Relaxed structures from a DFT study of SiH3(NMe2) adsorbed on Ru(0001), with a full layer of H in fcc hollows

They can include metastable forms and reference structures, such as a clean host or a free molecule. Learned potentials proposed many of the starting structures, and made any amorphous part.

A slab (C2H25NRu64Si), relaxed in r2SCAN+rVV10 with the first 32 atoms held:
93
Lattice="10.788 0 0 -5.394 9.3427 0 0 0 28" pbc="T T F"
Ru 0 1.557 5
Ru 2.697 1.557 5
Ru 5.394 1.557 5
Ru 8.091 1.557 5
Ru -1.349 3.893 5
Ru 1.349 3.893 5
Ru 4.045 3.893 5
Ru 6.743 3.893 5
Ru -2.697 6.229 5
Ru 0 6.229 5
Ru 2.697 6.229 5
Ru 5.394 6.229 5
Ru -4.045 8.564 5
Ru -1.349 8.564 5
Ru 1.349 8.564 5
Ru 4.045 8.564 5
Ru 1.349 0.779 7.126
Ru 4.045 0.779 7.126
Ru 6.743 0.779 7.126
Ru 9.44 0.779 7.126
Ru 0 3.114 7.126
Ru 2.697 3.114 7.126
Ru 5.394 3.114 7.126
Ru 8.091 3.114 7.126
Ru -1.349 5.45 7.126
Ru 1.349 5.45 7.126
Ru 4.045 5.45 7.126
Ru 6.743 5.45 7.126
Ru -2.697 7.786 7.126
Ru 0 7.786 7.126
Ru 2.697 7.786 7.126
Ru 5.394 7.786 7.126
Ru 0.01 1.551 9.247
Ru 2.693 1.555 9.222
Ru 5.407 1.556 9.221
Ru 8.089 1.551 9.245
Ru -1.346 3.908 9.241
Ru 1.351 3.892 9.233
Ru 4.049 3.886 9.221
Ru 6.745 3.892 9.229
Ru -2.687 6.21 9.231
Ru -0.001 6.21 9.233
Ru 2.696 6.229 9.216
Ru 5.4 6.226 9.216
Ru -4.042 8.567 9.223
Ru -1.343 8.562 9.22
Ru 1.354 8.564 9.226
Ru 4.048 8.579 9.269
H -1.348 2.391 10.463
Ru 1.384 0.747 11.319
Ru 6.71 0.746 11.324
Ru 4.051 0.774 11.318
Ru 2.732 3.112 11.311
Ru 5.371 3.108 11.315
Ru 4.048 5.447 11.315
Ru -1.342 5.499 11.345
Ru 1.373 5.474 11.324
Ru 6.729 5.471 11.321
Ru -2.695 7.775 11.318
Ru 0.008 7.776 11.33
Ru 2.691 7.763 11.331
Ru 5.406 7.763 11.321
Ru 9.445 0.741 11.471
Ru 0.055 3.105 11.611
Ru 8.05 3.105 11.614
H 1.502 2.247 12.349
H -5.3 9.259 12.325
H 2.609 9.266 12.326
H 6.591 2.243 12.353
H 4.049 2.328 12.37
H 2.71 4.664 12.364
H 5.391 4.669 12.361
H -2.724 4.782 12.353
H 0.029 4.782 12.354
H -4.037 7.001 12.377
H -1.345 7.027 12.38
H 1.352 7 12.387
H 4.058 7.015 12.369
H -2.673 9.324 12.364
H -0.014 9.321 12.37
H 0.334 3.082 13.244
H 7.765 3.079 13.248
Si -1.344 2.762 13.5
N 9.448 1.088 14.05
H 0.762 0.968 14.246
H 7.346 0.964 14.247
C -0.141 0.602 14.735
C 8.25 0.599 14.735
H -1.342 3.662 14.694
H 2.835 8.849 14.707
H 5.276 8.851 14.707
H -0.138 0.928 15.782
H 8.247 0.925 15.783

A slab (C2H25NRu64Si), relaxed in r2SCAN+rVV10 with the first 32 atoms held:
93
Lattice="10.788 0 0 -5.394 9.3427 0 0 0 28" pbc="T T F"
Ru 0 1.557 5
Ru 2.697 1.557 5
Ru 5.394 1.557 5
Ru 8.091 1.557 5
Ru -1.349 3.893 5
Ru 1.349 3.893 5
Ru 4.045 3.893 5
Ru 6.743 3.893 5
Ru -2.697 6.229 5
Ru 0 6.229 5
Ru 2.697 6.229 5
Ru 5.394 6.229 5
Ru -4.045 8.564 5
Ru -1.349 8.564 5
Ru 1.349 8.564 5
Ru 4.045 8.564 5
Ru 1.349 0.779 7.126
Ru 4.045 0.779 7.126
Ru 6.743 0.779 7.126
Ru 9.44 0.779 7.126
Ru 0 3.114 7.126
Ru 2.697 3.114 7.126
Ru 5.394 3.114 7.126
Ru 8.091 3.114 7.126
Ru -1.349 5.45 7.126
Ru 1.349 5.45 7.126
Ru 4.045 5.45 7.126
Ru 6.743 5.45 7.126
Ru -2.697 7.786 7.126
Ru 0 7.786 7.126
Ru 2.697 7.786 7.126
Ru 5.394 7.786 7.126
Ru 0.006 1.555 9.234
Ru 2.702 1.555 9.236
Ru 5.399 1.555 9.232
Ru 8.096 1.555 9.232
Ru -1.343 3.891 9.23
Ru 1.354 3.89 9.236
Ru 4.049 3.889 9.236
Ru 6.747 3.891 9.23
Ru -2.692 6.226 9.234
Ru 0.005 6.226 9.23
Ru 2.703 6.226 9.232
Ru 5.4 6.225 9.23
Ru -4.04 8.562 9.23
Ru -1.344 8.562 9.23
Ru 1.353 8.561 9.231
Ru 4.051 8.561 9.232
Ru 1.356 0.772 11.337
Ru 4.053 0.772 11.336
Ru 6.75 0.775 11.336
Ru 9.447 0.774 11.338
Ru 0.006 3.111 11.336
Ru 2.706 3.111 11.35
Ru 5.403 3.11 11.336
Ru 8.099 3.111 11.336
Ru -1.34 5.445 11.337
Ru 1.354 5.447 11.337
Ru 4.054 5.447 11.337
Ru 6.75 5.446 11.337
Ru -2.69 7.782 11.337
Ru 0.007 7.782 11.335
Ru 2.704 7.782 11.336
Ru 5.402 7.782 11.337
H -1.344 2.327 12.372
H 1.341 2.32 12.351
H 4.07 2.315 12.352
H 6.756 2.328 12.372
H -2.686 4.666 12.374
H 0.017 4.672 12.374
H 2.701 4.689 12.353
H 5.399 4.663 12.373
H -4.035 7.002 12.374
H -1.339 7.001 12.373
H 1.359 7.002 12.373
H 4.056 7.005 12.373
H -2.679 9.342 12.374
H 0.011 9.338 12.374
H 2.706 9.337 12.373
H 5.398 9.334 12.373
H 4.998 2.974 14.485
H 3.825 5.092 14.473
H 1.514 1.036 14.704
H 0.332 3.184 14.708
H 4.114 1.478 14.809
N 2.939 3.22 14.813
H 2.092 5.143 14.816
C 4.192 2.532 15.083
C 3.029 4.647 15.081
Si 1.472 2.411 15.256
H 4.485 2.599 16.142
H 3.254 4.86 16.136
H 1.304 2.314 16.738

A slab (C2H25NRu64Si), relaxed in r2SCAN+rVV10 with the first 32 atoms held:
93
Lattice="10.788 0 0 -5.394 9.3427 0 0 0 28" pbc="T T F"
Ru 0 1.557 5
Ru 2.697 1.557 5
Ru 5.394 1.557 5
Ru 8.091 1.557 5
Ru -1.349 3.893 5
Ru 1.349 3.893 5
Ru 4.045 3.893 5
Ru 6.743 3.893 5
Ru -2.697 6.229 5
Ru 0 6.229 5
Ru 2.697 6.229 5
Ru 5.394 6.229 5
Ru -4.045 8.564 5
Ru -1.349 8.564 5
Ru 1.349 8.564 5
Ru 4.045 8.564 5
Ru 1.349 0.779 7.126
Ru 4.045 0.779 7.126
Ru 6.743 0.779 7.126
Ru 9.44 0.779 7.126
Ru 0 3.114 7.126
Ru 2.697 3.114 7.126
Ru 5.394 3.114 7.126
Ru 8.091 3.114 7.126
Ru -1.349 5.45 7.126
Ru 1.349 5.45 7.126
Ru 4.045 5.45 7.126
Ru 6.743 5.45 7.126
Ru -2.697 7.786 7.126
Ru 0 7.786 7.126
Ru 2.697 7.786 7.126
Ru 5.394 7.786 7.126
Ru 0.005 1.554 9.234
Ru 2.702 1.554 9.23
Ru 5.399 1.555 9.234
Ru 8.096 1.554 9.23
Ru -1.343 3.89 9.232
Ru 1.354 3.89 9.232
Ru 4.051 3.89 9.23
Ru 6.746 3.89 9.23
Ru -2.692 6.226 9.232
Ru 0.005 6.226 9.231
Ru 2.702 6.225 9.232
Ru 5.399 6.227 9.236
Ru -4.041 8.561 9.236
Ru -1.344 8.562 9.23
Ru 1.354 8.562 9.23
Ru 4.051 8.561 9.236
Ru 1.358 0.776 11.337
Ru 4.053 0.774 11.337
Ru 6.751 0.774 11.337
Ru 9.446 0.776 11.337
Ru 0.008 3.111 11.338
Ru 2.704 3.109 11.337
Ru 5.402 3.11 11.337
Ru 8.098 3.109 11.336
Ru -1.341 5.446 11.336
Ru 1.356 5.446 11.336
Ru 4.053 5.444 11.337
Ru 6.75 5.445 11.336
Ru -2.687 7.783 11.336
Ru 0.007 7.782 11.335
Ru 2.703 7.783 11.337
Ru 5.402 7.78 11.349
H 0.01 0.015 12.351
H -1.338 2.337 12.372
H 1.358 2.337 12.373
H 4.056 2.329 12.374
H 6.753 2.329 12.375
H -2.683 4.664 12.372
H 0.01 4.667 12.373
H 2.704 4.663 12.373
H 5.404 4.671 12.373
H -4.015 6.996 12.353
H -1.339 7 12.374
H 1.359 7.001 12.373
H 4.032 6.995 12.353
H -2.687 9.328 12.374
H 0.011 9.338 12.373
H 2.705 9.328 12.375
H 4.224 5.838 14.482
H 6.645 5.867 14.492
H 1.213 0.509 14.704
H 9.549 0.476 14.707
H 3.323 7.32 14.821
H -3.28 7.375 14.816
N 5.413 7.534 14.819
C 4.217 6.752 15.087
C 6.63 6.785 15.09
Si 5.391 9.21 15.257
H 4.142 6.454 16.144
H 6.716 6.498 16.148
H -0.004 0.066 16.739

A slab (C2H25NRu64Si), relaxed in r2SCAN+rVV10 with the first 32 atoms held:
93
Lattice="10.788 0 0 -5.394 9.3427 0 0 0 28" pbc="T T F"
Ru 0 1.557 5
Ru 2.697 1.557 5
Ru 5.394 1.557 5
Ru 8.091 1.557 5
Ru -1.349 3.893 5
Ru 1.349 3.893 5
Ru 4.045 3.893 5
Ru 6.743 3.893 5
Ru -2.697 6.229 5
Ru 0 6.229 5
Ru 2.697 6.229 5
Ru 5.394 6.229 5
Ru -4.045 8.564 5
Ru -1.349 8.564 5
Ru 1.349 8.564 5
Ru 4.045 8.564 5
Ru 1.349 0.779 7.126
Ru 4.045 0.779 7.126
Ru 6.743 0.779 7.126
Ru 9.44 0.779 7.126
Ru 0 3.114 7.126
Ru 2.697 3.114 7.126
Ru 5.394 3.114 7.126
Ru 8.091 3.114 7.126
Ru -1.349 5.45 7.126
Ru 1.349 5.45 7.126
Ru 4.045 5.45 7.126
Ru 6.743 5.45 7.126
Ru -2.697 7.786 7.126
Ru 0 7.786 7.126
Ru 2.697 7.786 7.126
Ru 5.394 7.786 7.126
Ru 0.004 1.553 9.226
Ru 2.703 1.554 9.226
Ru 5.401 1.554 9.233
Ru 8.094 1.554 9.234
Ru -1.345 3.891 9.234
Ru 1.355 3.891 9.226
Ru 4.051 3.889 9.235
Ru 6.748 3.889 9.236
Ru -2.691 6.227 9.238
Ru 0.004 6.228 9.233
Ru 2.703 6.226 9.233
Ru 5.396 6.226 9.238
Ru -4.038 8.561 9.23
Ru -1.342 8.56 9.232
Ru 1.353 8.562 9.237
Ru 4.05 8.561 9.232
Ru 1.358 0.799 11.315
Ru 4.041 0.78 11.339
Ru 6.75 0.773 11.343
Ru 9.46 0.782 11.336
Ru 0.028 3.098 11.311
Ru 2.681 3.099 11.314
Ru 5.406 3.114 11.34
Ru 8.096 3.115 11.339
Ru -1.347 5.445 11.338
Ru 1.359 5.43 11.339
Ru 4.056 5.445 11.341
Ru 6.749 5.446 11.34
Ru -2.689 7.776 11.339
Ru 0.007 7.783 11.342
Ru 2.706 7.78 11.342
Ru 5.402 7.774 11.334
H 0.035 0.016 12.355
H 2.69 0.023 12.373
H -1.315 2.335 12.367
H 4.043 2.33 12.354
H 6.754 2.326 12.382
H 2.69 4.642 12.379
H -2.679 4.661 12.386
H 0.018 4.652 12.354
H 5.398 4.658 12.384
H -4.034 7.008 12.382
H -1.337 7.002 12.382
H 1.36 6.994 12.373
H 4.057 7.007 12.384
H 0.003 9.342 12.377
H 2.711 9.337 12.373
H 1.211 2.141 13.481
H 9.765 0.652 14.649
H 3.153 1.315 14.577
N 1.206 2.137 14.55
H 3.089 3.085 14.582
H -0.544 3.322 14.587
H 0.975 4.232 14.579
H -4.22 8.8 14.664
C 2.631 2.181 14.984
C 0.469 3.357 14.986
Si 0.37 0.601 15.119
H 2.67 2.183 16.073
H 0.456 3.391 16.075
H 0.451 0.769 16.592

A slab (H16Ru64), relaxed in r2SCAN+rVV10 with the first 32 atoms held:
80
Lattice="10.788 0 0 -5.394 9.3427 0 0 0 24" pbc="T T F"
Ru 0 1.557 5
Ru 2.697 1.557 5
Ru 5.394 1.557 5
Ru 8.091 1.557 5
Ru -1.349 3.893 5
Ru 1.349 3.893 5
Ru 4.045 3.893 5
Ru 6.743 3.893 5
Ru -2.697 6.229 5
Ru 0 6.229 5
Ru 2.697 6.229 5
Ru 5.394 6.229 5
Ru -4.045 8.564 5
Ru -1.349 8.564 5
Ru 1.349 8.564 5
Ru 4.045 8.564 5
Ru 1.349 0.779 7.126
Ru 4.045 0.779 7.126
Ru 6.743 0.779 7.126
Ru 9.44 0.779 7.126
Ru 0 3.114 7.126
Ru 2.697 3.114 7.126
Ru 5.394 3.114 7.126
Ru 8.091 3.114 7.126
Ru -1.349 5.45 7.126
Ru 1.349 5.45 7.126
Ru 4.045 5.45 7.126
Ru 6.743 5.45 7.126
Ru -2.697 7.786 7.126
Ru 0 7.786 7.126
Ru 2.697 7.786 7.126
Ru 5.394 7.786 7.126
Ru 0.028 1.542 9.214
Ru 8.073 1.542 9.215
Ru 2.7 1.552 9.238
Ru 5.4 1.552 9.237
Ru -1.344 3.917 9.215
Ru 1.356 3.89 9.239
Ru 4.049 3.892 9.238
Ru 6.743 3.893 9.239
Ru -2.69 6.227 9.237
Ru 0.001 6.227 9.238
Ru 2.701 6.226 9.237
Ru 5.397 6.226 9.237
Ru -4.039 8.565 9.237
Ru -1.343 8.561 9.227
Ru 1.35 8.565 9.238
Ru 4.052 8.56 9.239
H -1.349 2.337 10.504
Ru 9.448 0.715 11.343
Ru 4.054 0.771 11.336
Ru 0.06 3.139 11.343
Ru 2.698 3.118 11.339
Ru 5.406 3.117 11.34
Ru 8.045 3.141 11.343
Ru 1.358 5.439 11.341
Ru 4.051 5.448 11.344
Ru 6.747 5.439 11.34
Ru -2.686 7.783 11.336
Ru 0.002 7.785 11.339
Ru 2.712 7.783 11.341
Ru 5.391 7.784 11.339
Ru 1.353 0.776 11.354
Ru 6.755 0.777 11.352
Ru -1.34 5.441 11.351
H 0.016 0.01 12.401
H 8.095 0.01 12.402
H 1.348 2.317 12.401
H 4.054 2.328 12.363
H 6.761 2.319 12.4
H -2.673 4.665 12.4
H -0.007 4.664 12.402
H 2.711 4.668 12.383
H 5.399 4.669 12.382
H -4.034 7.005 12.363
H -1.339 6.999 12.377
H 1.355 7.004 12.364
H 4.056 6.998 12.383
H -2.692 9.34 12.379
H 0.013 9.34 12.377

A slab (C2H25NRu64Si), relaxed in rev-vdW-DF2 with the first 32 atoms held:
93
Lattice="10.8452 0 0 -5.4226 9.3922 0 0 0 28.1484" pbc="T T F"
Ru 0 1.565 5.027
Ru 2.711 1.565 5.027
Ru 5.423 1.565 5.027
Ru 8.134 1.565 5.027
Ru -1.356 3.914 5.027
Ru 1.356 3.914 5.027
Ru 4.066 3.914 5.027
Ru 6.779 3.914 5.027
Ru -2.711 6.262 5.027
Ru 0 6.262 5.027
Ru 2.711 6.262 5.027
Ru 5.423 6.262 5.027
Ru -4.066 8.609 5.027
Ru -1.356 8.609 5.027
Ru 1.356 8.609 5.027
Ru 4.066 8.609 5.027
Ru 1.356 0.783 7.164
Ru 4.066 0.783 7.164
Ru 6.779 0.783 7.164
Ru 9.49 0.783 7.164
Ru 0 3.131 7.164
Ru 2.711 3.131 7.164
Ru 5.423 3.131 7.164
Ru 8.134 3.131 7.164
Ru -1.356 5.479 7.164
Ru 1.356 5.479 7.164
Ru 4.066 5.479 7.164
Ru 6.779 5.479 7.164
Ru -2.711 7.827 7.164
Ru 0 7.827 7.164
Ru 2.711 7.827 7.164
Ru 5.423 7.827 7.164
Ru 0.012 1.558 9.294
Ru 2.709 1.563 9.27
Ru 5.434 1.565 9.27
Ru 8.13 1.558 9.291
Ru -1.352 3.93 9.287
Ru 1.359 3.913 9.283
Ru 4.071 3.907 9.27
Ru 6.78 3.913 9.28
Ru -2.701 6.243 9.279
Ru -0.001 6.243 9.28
Ru 2.712 6.261 9.267
Ru 5.428 6.258 9.266
Ru -4.064 8.611 9.271
Ru -1.35 8.607 9.268
Ru 1.361 8.608 9.273
Ru 4.069 8.625 9.316
H -1.355 2.411 10.522
Ru 1.388 0.752 11.38
Ru 4.072 0.777 11.377
Ru 6.749 0.751 11.384
Ru 2.743 3.128 11.373
Ru 5.403 3.124 11.377
Ru -1.349 5.524 11.405
Ru 1.378 5.502 11.385
Ru 4.07 5.475 11.375
Ru 6.766 5.499 11.382
Ru -2.708 7.817 11.377
Ru 0.006 7.818 11.388
Ru 2.707 7.807 11.391
Ru 5.433 7.807 11.382
Ru 9.494 0.741 11.519
Ru 0.057 3.121 11.649
Ru 8.09 3.122 11.649
H 1.525 2.248 12.425
H 6.609 2.242 12.428
H 4.07 2.343 12.437
H 2.72 4.687 12.433
H 5.422 4.691 12.431
H -2.735 4.813 12.423
H 0.027 4.811 12.424
H -4.06 7.04 12.444
H -1.352 7.064 12.448
H 4.077 7.052 12.437
H -5.334 9.315 12.405
H 2.628 9.32 12.406
H -2.689 9.372 12.432
H -0.013 9.369 12.437
H 1.361 7.039 12.453
H 0.338 3.084 13.303
H 7.804 3.083 13.304
Si -1.353 2.805 13.565
N 9.496 1.134 14.155
H 0.764 1.003 14.332
H 7.383 1.002 14.335
H -1.351 3.744 14.74
C -0.145 0.648 14.837
C 8.293 0.647 14.838
H 2.855 8.936 14.824
H 5.293 8.938 14.823
H -0.126 0.987 15.889
H 8.276 0.985 15.891

A slab (C2H25NRu64Si), relaxed in vdW-DF2 with the first 32 atoms held:
93
Lattice="11.1785 0 0 -5.5893 9.6809 0 0 0 29.0136" pbc="T T F"
Ru 0 1.613 5.181
Ru 2.795 1.613 5.181
Ru 5.589 1.613 5.181
Ru 8.384 1.613 5.181
Ru -1.398 4.034 5.181
Ru 1.398 4.034 5.181
Ru 4.191 4.034 5.181
Ru 6.987 4.034 5.181
Ru -2.795 6.455 5.181
Ru 0 6.455 5.181
Ru 2.795 6.455 5.181
Ru 5.589 6.455 5.181
Ru -4.191 8.874 5.181
Ru -1.398 8.874 5.181
Ru 1.398 8.874 5.181
Ru 4.191 8.874 5.181
Ru 1.398 0.807 7.384
Ru 4.191 0.807 7.384
Ru 6.987 0.807 7.384
Ru 9.782 0.807 7.384
Ru 0 3.227 7.384
Ru 2.795 3.227 7.384
Ru 5.589 3.227 7.384
Ru 8.384 3.227 7.384
Ru -1.398 5.647 7.384
Ru 1.398 5.647 7.384
Ru 4.191 5.647 7.384
Ru 6.987 5.647 7.384
Ru -2.795 8.068 7.384
Ru 0 8.068 7.384
Ru 2.795 8.068 7.384
Ru 5.589 8.068 7.384
Ru 5.597 6.449 9.55
Ru 2.794 6.453 9.55
Ru 0.012 1.612 9.57
Ru 2.793 1.61 9.556
Ru 5.601 1.611 9.555
Ru 8.382 1.612 9.569
Ru -1.394 4.047 9.569
Ru 1.398 4.029 9.572
Ru 4.196 4.025 9.555
Ru 6.993 4.03 9.57
Ru -2.784 6.434 9.565
Ru -0.001 6.433 9.567
Ru -4.187 8.875 9.557
Ru -1.391 8.872 9.556
Ru 1.402 8.872 9.559
Ru 4.195 8.888 9.595
H -1.396 2.605 10.953
Ru 1.423 0.766 11.726
Ru 4.198 0.8 11.732
Ru 6.963 0.767 11.73
Ru 2.836 3.227 11.72
Ru 5.559 3.221 11.722
Ru 4.193 5.643 11.725
Ru -1.392 5.707 11.746
Ru 1.424 5.67 11.735
Ru 6.97 5.67 11.733
Ru 2.789 8.049 11.745
Ru 5.601 8.048 11.736
Ru -2.795 8.055 11.73
Ru 0.01 8.055 11.741
Ru 9.786 0.761 11.793
Ru 0.047 3.2 12.083
Ru 8.353 3.199 12.083
H 1.549 2.34 12.734
H 6.836 2.34 12.736
H -2.828 4.937 12.74
H 0.03 4.942 12.739
H -5.538 9.625 12.748
H 2.747 9.63 12.748
H 4.193 2.403 12.774
H 2.805 4.836 12.762
H 5.584 4.841 12.756
H -4.188 7.261 12.781
H -1.394 7.29 12.783
H 1.402 7.26 12.788
H 4.199 7.261 12.763
H -2.774 9.664 12.761
H -0.012 9.659 12.768
H 0.256 3.12 13.775
H 8.14 3.11 13.776
Si -1.392 2.932 14.107
N 9.793 1.34 14.854
H 0.731 1.18 14.981
H 7.678 1.167 14.984
H -1.393 4.022 15.124
H 2.982 9.387 15.417
H 5.435 9.394 15.416
C -0.16 0.806 15.485
C 8.571 0.798 15.487
H -0.105 1.085 16.547
H 8.516 1.077 16.548
